Relaxed crystal structures

Na4CaP6O18 (C2/c), relaxed in r2SCAN:
{"group": "C2/c", "cell": {"a": 13.078, "b": 8.104, "c": 13.949, "beta": 95.89}, "sites": [["Na", "8f", 0.1641, 0.1218, 0.468], ["Na", "8f", 0.1667, 0.3722, 0.9154], ["Ca", "4e", 0, 0.8778, 0.25], ["P", "8f", 0.0852, 0.1922, 0.1122], ["P", "8f", 0.0923, 0.4529, 0.6166], ["P", "8f", 0.2293, 0.3581, 0.2529], ["O", "8f", 0.0009, 0.0735, 0.1256], ["O", "8f", 0.013, 0.3276, 0.6336], ["O", "8f", 0.0333, 0.3724, 0.1014], ["O", "8f", 0.1536, 0.163, 0.0352], ["O", "8f", 0.1531, 0.2093, 0.2153], ["O", "8f", 0.1599, 0.4283, 0.5387], ["O", "8f", 0.1593, 0.4842, 0.7186], ["O", "8f", 0.1775, 0.1464, 0.8009], ["O", "8f", 0.2401, 0.3588, 0.3595]]}

NaLi3B4O8 (P1), relaxed in r2SCAN:
{"group": "P1", "cell": {"a": 5.716, "b": 4.385, "c": 6.8, "alpha": 91.31, "beta": 106.23, "gamma": 89.76}, "sites": [["Na", "1a", 0.44, 0.23, 0.36], ["Li", "1a", 0.552, 0.7015, 0.1119], ["Li", "1a", 0.5826, 0.7614, 0.643], ["Li", "1a", 0.448, 0.2611, 0.8408], ["B", "1a", 0.1091, 0.6623, 0.2434], ["B", "1a", 0.858, 0.1639, 0.1707], ["B", "1a", 0.8977, 0.2911, 0.7061], ["B", "1a", 0.1407, 0.7923, 0.753], ["O", "1a", 0.0617, 0.3481, 0.2099], ["O", "1a", 0.902, 0.8471, 0.1879], ["O", "1a", 0.9313, 0.6102, 0.7012], ["O", "1a", 0.1054, 0.1105, 0.7351], ["O", "1a", 0.3408, 0.7444, 0.3228], ["O", "1a", 0.6296, 0.2585, 0.1214], ["O", "1a", 0.6731, 0.1889, 0.678], ["O", "1a", 0.3683, 0.6934, 0.8176]]}

Na2Zr(BO3)2 (R-3), relaxed in r2SCAN:
{"group": "R-3", "cell": {"a": 5.075, "c": 16.596}, "sites": [["Na", "6c", 0, 0, 0.198], ["Zr", "3a", 0, 0, 0], ["B", "6c", 0, 0, 0.4097], ["O", "18f", 0.3004, 0.0731, 0.4104]]}

NaSb(BO3)2 (R-3c), relaxed in r2SCAN:
{"group": "R-3c", "cell": {"a": 4.802, "c": 32.67}, "sites": [["Na", "6a", 0, 0, 0.25], ["Sb", "6b", 0, 0, 0], ["B", "12c", 0, 0, 0.1326], ["O", "36f", 0.2655, 0.9623, 0.1314]]}
